Relaxed structures from a DFT study of the aqueous cleavage of the Si-O bond of Si(OSiH3)F2-OSiH3 (a cluster model of SiO2) by OH⁻; 3 further explicit waters

They can include metastable forms and fragments. Learned potentials proposed many of the starting structures.

The reactants' complex (2 F, 13 H, 6 O and 3 Si atoms, charge -1, singlet), relaxed in B3LYP-D4 in a continuum of water:
24
pbc="F F F"
F -0.843 2.158 -0.048
Si 0.466 1.955 -0.943
F 0.347 3.16 -1.997
O 0.397 0.617 -1.81
Si 0.664 -1.019 -1.883
O 1.805 2.232 -0.121
Si 2.816 1.841 1.133
O -3.187 0.21 -0.726
O 0.446 -0.115 1.059
O -1.985 -0.974 1.263
O -1.863 -3.527 0.731
H 0.762 -1.339 -3.327
H -0.468 -1.759 -1.295
H 1.938 -1.365 -1.217
H 2.135 2.061 2.426
H 3.285 0.446 1.005
H 3.97 2.763 1.018
H -2.777 1.085 -0.771
H 1.016 -0.861 1.289
H -0.509 -0.46 1.178
H -2.39 -0.78 2.12
H -2.732 -0.236 0.068
H -1.921 -2.537 0.955
H -1.375 -3.556 -0.105

The products' complex (2 F, 13 H, 6 O and 3 Si atoms, charge -1, singlet), relaxed in B3LYP-D4 in a continuum of water:
24
pbc="F F F"
F 0.694 0.217 -0.513
Si 0.602 1.366 0.755
F 0.436 2.498 2.04
O 2.263 1.468 0.854
Si 3.491 0.742 0.035
O -1.131 -1.997 0.554
Si -0.096 -2.787 -0.471
O -0.226 2.389 -0.289
O -0.202 0.198 1.667
O -2.235 1.352 -1.939
O -3.369 -0.843 -0.595
H 3.447 1.056 -1.415
H 4.758 1.275 0.595
H 3.477 -0.731 0.214
H -0.549 -4.2 -0.508
H -0.154 -2.246 -1.85
H 1.299 -2.733 0.03
H -0.782 -1.168 0.993
H -0.491 0.487 2.544
H -2.616 -1.292 -0.145
H -2.625 0.6 -1.442
H -0.503 3.221 0.122
H -1.524 1.699 -1.357
H -3.963 -0.573 0.121

An intermediate (2 F, 13 H, 6 O and 3 Si atoms, charge -1, singlet), relaxed in B3LYP-D4 in a continuum of water:
24
pbc="F F F"
F -1.432 -1.079 0.405
Si -0.843 0.548 0.432
F -0.268 2.181 0.391
O -1.893 0.949 1.657
Si -2.965 0.092 2.565
O 0.685 0.024 0.83
Si 1.345 -1.454 1.121
O 0.165 -1.056 -2.761
O -1.3 0.668 -1.183
O 2.083 2.591 -1.056
O 2.601 0.148 -2.314
H -4.066 -0.462 1.74
H -3.542 1.035 3.554
H -2.299 -1.014 3.297
H 0.718 -2.108 2.296
H 1.235 -2.354 -0.053
H 2.783 -1.233 1.413
H 0.138 -1.924 -2.329
H -1.132 1.542 -1.567
H -0.428 -0.486 -2.216
H 2.254 1.716 -1.473
H 1.278 2.456 -0.521
H 3.135 -0.445 -1.765
H 1.75 -0.335 -2.464
